Relaxed surfaces of MnGaSi (I4/mmm)

Miller indices refer to the conventional cell with roughly a = 3.0 Å, c = 18.7 Å. A slab's termination, or an adsorbate's site, needn't be the most stable one. Unless it was free, the lattice is the bulk crystal's, which may come from another functional.

A (001) slab (4 Ga, 4 Mn and 4 Si atoms), relaxed in r2SCAN:
12
Lattice="2.9401 0 0 0 2.9401 0 0 0 30.0846" pbc="T T F"
Ga 0 0 7.197
Mn 1.47 1.47 8.648
Si 0 0 9.762
Si 1.47 1.47 11.158
Mn 0 0 12.191
Ga 1.47 1.47 13.783
Ga 1.47 1.47 16.302
Mn 0 0 17.894
Si 1.47 1.47 18.927
Si 0 0 20.323
Mn 1.47 1.47 21.437
Ga 0 0 22.888
